Relaxed structures from a DFT study of these cases:
- rutile TiO2 with 3 Hf for Ti in 8 formula units; one quasi-random cell, stress-free
- anatase TiO2 with 3 Hf for Ti in 8 formula units; one quasi-random cell, stress-free
- α-PbO2-type TiO2 with 3 Hf for Ti in 8 formula units; one quasi-random cell, stress-free
- brookite TiO2 with 3 Hf for Ti in 8 formula units; one quasi-random cell, stress-free
- baddeleyite-type TiO2 with 3 Hf for Ti in 8 formula units; one quasi-random cell, stress-free

They can include metastable forms, forms that only their symmetry keeps from distorting, and reference structures, such as a clean host or a free molecule. Many lattices were held, and may come from another functional. Learned potentials proposed many of the starting structures, and made any amorphous part.

A crystal, started in the rutile structure (Hf3Ti5O16), relaxed in PBEsol with the lattice free:
{"group": "Imm2", "cell": {"a": 6.594, "b": 12.177, "c": 6.708}, "sites": [["Hf", "2b", 0, 0.5, 0.4923], ["Hf", "4d", 0, 0.3697, 0.999], ["O", "4c", 0.1871, 0, 0.0034], ["O", "4c", 0.2035, 0.5, 0.9993], ["O", "4d", 0, 0.1249, 0.6877], ["O", "4d", 0, 0.1254, 0.3073], ["O", "4d", 0, 0.367, 0.3057], ["O", "4d", 0, 0.3682, 0.6912], ["O", "8e", 0.1995, 0.2388, 0.0008], ["Ti", "2a", 0, 0, 0.526], ["Ti", "4d", 0, 0.1223, 0.0305], ["Ti", "4d", 0, 0.248, 0.507]]}

A crystal, started in the rutile structure (Hf3Ti5O16), relaxed in r2SCAN+rVV10 with the lattice free:
{"group": "Imm2", "cell": {"a": 6.587, "b": 12.211, "c": 6.683}, "sites": [["Hf", "2b", 0, 0.5, 0.4939], ["Hf", "4d", 0, 0.3698, 0.9993], ["O", "4c", 0.1872, 0, 0.0033], ["O", "4c", 0.2035, 0.5, 0.9997], ["O", "4d", 0, 0.1247, 0.6896], ["O", "4d", 0, 0.1255, 0.307], ["O", "4d", 0, 0.3673, 0.3063], ["O", "4d", 0, 0.3683, 0.6917], ["O", "8e", 0.1998, 0.2393, 0.0009], ["Ti", "2a", 0, 0, 0.5256], ["Ti", "4d", 0, 0.1224, 0.0274], ["Ti", "4d", 0, 0.248, 0.5059]]}

A crystal, started in the rutile structure (Hf3Ti5O16), relaxed in LDA with the lattice free:
{"group": "Imm2", "cell": {"a": 6.545, "b": 12.095, "c": 6.629}, "sites": [["Hf", "2b", 0, 0.5, 0.4935], ["Hf", "4d", 0, 0.3696, 0.9989], ["O", "4c", 0.1872, 0, 0.0027], ["O", "4c", 0.2039, 0.5, 0.0005], ["O", "4d", 0, 0.1247, 0.6917], ["O", "4d", 0, 0.1248, 0.308], ["O", "4d", 0, 0.3663, 0.3064], ["O", "4d", 0, 0.368, 0.6915], ["O", "8e", 0.2001, 0.2387, 0.001], ["Ti", "2a", 0, 0, 0.5252], ["Ti", "4d", 0, 0.1223, 0.0255], ["Ti", "4d", 0, 0.2471, 0.5053]]}

A crystal, started in the columbite structure (3 Hf, 16 O and 5 Ti atoms), relaxed in PBEsol with the lattice free:
24
Lattice="-0.0224 0.0024 4.9783 4.7324 5.6215 -0.018 -4.6803 5.5783 0.0233" pbc="T T T"
O 3.629 4.976 0.331
O -1.221 2.139 0.445
O -1.255 7.744 0.426
O -1.02 5.011 0.46
Hf -2.416 3.808 1.225
Ti 2.433 3.855 1.226
Ti -0.057 6.608 1.235
Ti 0.08 1.037 1.285
O 1.223 7.739 2.005
O -3.711 5.007 2.15
O 1.191 4.982 2.066
O 1.27 2.173 2.16
O 3.727 6.236 2.818
O -1.342 3.406 2.918
O -1.086 6.285 2.894
O -1.252 9.063 2.888
Hf 0.041 4.605 3.736
Hf 2.347 7.374 3.706
Ti -0.062 10.22 3.694
Ti -2.369 7.379 3.797
O 1.216 9.072 4.472
O 1.385 3.399 4.643
O 1 6.246 4.654
O -3.58 6.253 4.66

A crystal, started in the columbite structure (3 Hf, 16 O and 5 Ti atoms), loosely relaxed in r2SCAN+rVV10 with the lattice free:
24
Lattice="-0.0225 0.0018 4.9844 4.7237 5.6136 -0.0189 -4.6789 5.5765 0.0228" pbc="T T T"
O 3.623 4.975 0.334
O -1.218 2.144 0.44
O -1.252 7.741 0.423
O -1.027 5.008 0.454
Hf -2.418 3.807 1.227
Ti 2.426 3.849 1.23
Ti -0.06 6.6 1.234
Ti 0.074 1.036 1.284
O 1.214 7.735 2.008
O 1.186 4.98 2.071
O 1.265 2.176 2.163
O -3.704 5.009 2.156
O 3.712 6.225 2.817
O -1.339 3.4 2.916
O -1.092 6.274 2.894
O -1.255 9.053 2.893
Hf 0.038 4.595 3.741
Hf 2.339 7.366 3.709
Ti -0.064 10.215 3.7
Ti -2.367 7.374 3.798
O 1.207 9.061 4.479
O 1.377 3.391 4.654
O -3.58 6.244 4.664
O 1 6.234 4.66

A crystal, started in the columbite structure (3 Hf, 16 O and 5 Ti atoms), loosely relaxed in LDA with the lattice free:
24
Lattice="-0.0259 0.0005 4.9373 4.7 5.5472 -0.0234 -4.6638 5.5177 0.0244" pbc="T T T"
O 3.608 4.923 0.329
O -1.218 2.122 0.431
O -1.263 7.658 0.424
O -1.018 4.953 0.451
Hf -2.419 3.773 1.209
Ti 2.415 3.801 1.226
Ti -0.069 6.524 1.224
Ti 0.072 1.026 1.261
O 1.2 7.653 1.981
O 1.261 2.162 2.141
O 1.183 4.939 2.056
O -3.698 4.962 2.139
O 3.701 6.151 2.779
O -1.349 3.358 2.885
O -1.092 6.204 2.869
O -1.267 8.946 2.875
Hf 0.034 4.529 3.702
Hf 2.317 7.263 3.662
Ti -0.067 10.107 3.67
Ti -2.357 7.297 3.758
O 1.19 8.947 4.422
O 1.372 3.348 4.614
O -3.575 6.165 4.619
O 0.978 6.161 4.621

A crystal, started in the brookite structure (3 Hf, 16 O and 5 Ti atoms), relaxed in PBEsol with the lattice free:
24
Lattice="-0.0013 0.0357 5.2441 -0.0073 5.5527 0.0379 -9.4636 0.0125 0.0021" pbc="T T T"
O -7.231 2.179 0.166
O -6.872 4.934 0.19
Ti -3.613 2.333 0.717
Hf -1.194 5.083 0.769
O -9.181 0.885 0.909
O -4.867 3.629 0.971
O -4.683 0.835 1.587
O -0.016 3.55 1.675
Ti -8.159 2.248 1.867
Ti -5.974 5.049 1.903
O -2.597 2.18 2.363
O -2.122 4.933 2.558
O -7.219 0.598 2.779
O -6.901 3.371 2.809
Hf -3.545 0.59 3.353
Hf -1.176 3.254 3.41
O -9.221 1.86 3.532
O -4.941 4.712 3.553
O -4.67 2.054 4.325
O -9.45 4.749 4.327
Ti -8.153 0.56 4.497
Ti -6.006 3.374 4.506
O -2.499 0.846 5.083
O -2.274 3.526 5.13

A crystal, started in the brookite structure (3 Hf, 16 O and 5 Ti atoms), loosely relaxed in r2SCAN+rVV10 with the lattice free:
24
Lattice="-0.0012 0.0362 5.2449 -0.0062 5.551 0.0385 -9.4597 0.0106 0.002" pbc="T T T"
O -7.224 2.17 0.166
O -6.875 4.926 0.194
Ti -3.605 2.33 0.72
Hf -1.192 5.084 0.773
O -9.183 0.889 0.908
O -4.86 3.63 0.968
O -4.679 0.834 1.589
O -0.015 3.554 1.678
Ti -8.156 2.246 1.865
Ti -5.972 5.042 1.901
O -2.591 2.174 2.364
O -2.126 4.928 2.557
O -7.21 0.605 2.78
O -6.901 3.379 2.808
Hf -3.545 0.585 3.355
Hf -1.176 3.253 3.413
O -9.223 1.854 3.531
O -4.934 4.704 3.556
O -4.67 2.048 4.326
O -9.444 4.743 4.33
Ti -8.15 0.559 4.494
Ti -6 3.369 4.505
O -2.49 0.855 5.079
O -2.277 3.534 5.129

A crystal, started in the brookite structure (3 Hf, 16 O and 5 Ti atoms), loosely relaxed in LDA with the lattice free:
24
Lattice="0.001 0.0403 5.198 -0.0098 5.5032 0.0427 -9.4055 0.0167 -0.002" pbc="T T T"
O -7.187 2.155 0.159
O -6.834 4.889 0.189
Ti -3.593 2.309 0.712
Hf -1.189 5.042 0.769
O -9.119 0.88 0.902
O -4.85 3.598 0.963
O -4.645 0.827 1.563
O -0.024 3.518 1.663
Ti -8.11 2.232 1.851
Ti -5.942 4.998 1.886
O -2.581 2.166 2.339
O -2.108 4.892 2.547
O -7.169 0.605 2.749
O -6.861 3.355 2.778
Hf -3.522 0.586 3.324
Hf -1.171 3.221 3.393
O -9.16 1.847 3.501
O -4.914 4.672 3.527
O -4.644 2.038 4.284
O -9.389 4.709 4.29
Ti -8.095 0.561 4.454
Ti -5.967 3.348 4.47
O -2.462 0.875 5.03
O -2.28 3.522 5.087

A crystal, started in the baddeleyite structure (3 Hf, 16 O and 5 Ti atoms), relaxed in PBEsol with the lattice free:
24
Lattice="-0.8628 -0.011 5.0592 4.8965 4.9651 -0.0262 -4.9415 5.0099 -0.0024" pbc="T T T"
O 2.667 6.155 0.109
O -2.233 6.331 0.117
O -0.548 9.05 0.649
O -0.439 4.215 0.799
Hf -3.751 5.225 1.042
Ti 1.128 5.275 1.058
Ti -1.669 7.787 1.399
Hf -1.649 2.685 1.462
O 0.006 6.647 1.745
O 0.024 1.638 1.784
O 1.83 3.821 2.258
O -3.166 3.781 2.421
O -2.682 6.29 2.641
O 2.177 6.17 2.684
O -0.925 8.374 3.205
O -0.835 3.332 3.33
Ti 0.683 7.2 3.549
Ti 0.679 2.21 3.576
Ti 2.805 4.648 3.904
Hf -2.077 4.798 3.978
O -0.432 0.851 4.224
O -0.408 5.944 4.298
O 1.345 3.651 4.785
O -3.608 3.637 4.898

A crystal, started in the baddeleyite structure (3 Hf, 16 O and 5 Ti atoms), loosely relaxed in r2SCAN+rVV10 with the lattice free:
24
Lattice="-0.844 -0.0169 5.074 4.8897 4.9527 -0.0151 -4.9459 5.0084 -0.0274" pbc="T T T"
O 2.673 6.121 0.137
O -2.236 6.318 0.113
O -0.553 9.022 0.626
O -0.436 4.198 0.778
Hf -3.756 5.212 1.026
Ti 1.132 5.249 1.059
Ti -1.664 7.765 1.392
Hf -1.639 2.675 1.455
O 0.004 6.627 1.744
O 0.025 1.621 1.797
O 1.834 3.81 2.264
O -3.154 3.781 2.406
O -2.684 6.283 2.64
O 2.173 6.164 2.707
O -0.922 8.374 3.191
O -0.825 3.335 3.318
Ti 0.669 7.203 3.541
Ti 0.683 2.211 3.584
Ti 2.803 4.65 3.928
Hf -2.063 4.797 3.976
O -0.418 0.856 4.251
O -0.394 5.942 4.308
O 1.349 3.642 4.794
O -3.587 3.624 4.892

A crystal, started in the baddeleyite structure (3 Hf, 16 O and 5 Ti atoms), loosely relaxed in LDA with the lattice free:
24
Lattice="-0.8518 -0.0065 4.9933 4.849 4.9382 -0.0189 -4.8866 4.9759 0.0007" pbc="T T T"
O 2.664 6.129 0.077
O -2.201 6.311 0.09
O -0.557 9.029 0.68
O -0.456 4.222 0.828
Hf -3.706 5.193 1.021
Ti 1.134 5.225 1.043
Hf -1.636 2.663 1.442
Ti -1.655 7.73 1.403
O 0.06 1.677 1.73
O 0.023 6.631 1.7
O 1.781 3.781 2.293
O -3.145 3.755 2.4
O 2.171 6.117 2.621
O -2.622 6.246 2.587
O -0.92 8.296 3.202
O -0.841 3.279 3.322
Ti 0.7 2.221 3.529
Ti 0.686 7.161 3.499
Ti 2.779 4.638 3.874
Hf -2.052 4.77 3.928
O -0.408 0.822 4.13
O -0.377 5.875 4.226
O -3.577 3.616 4.841
O 1.302 3.653 4.788
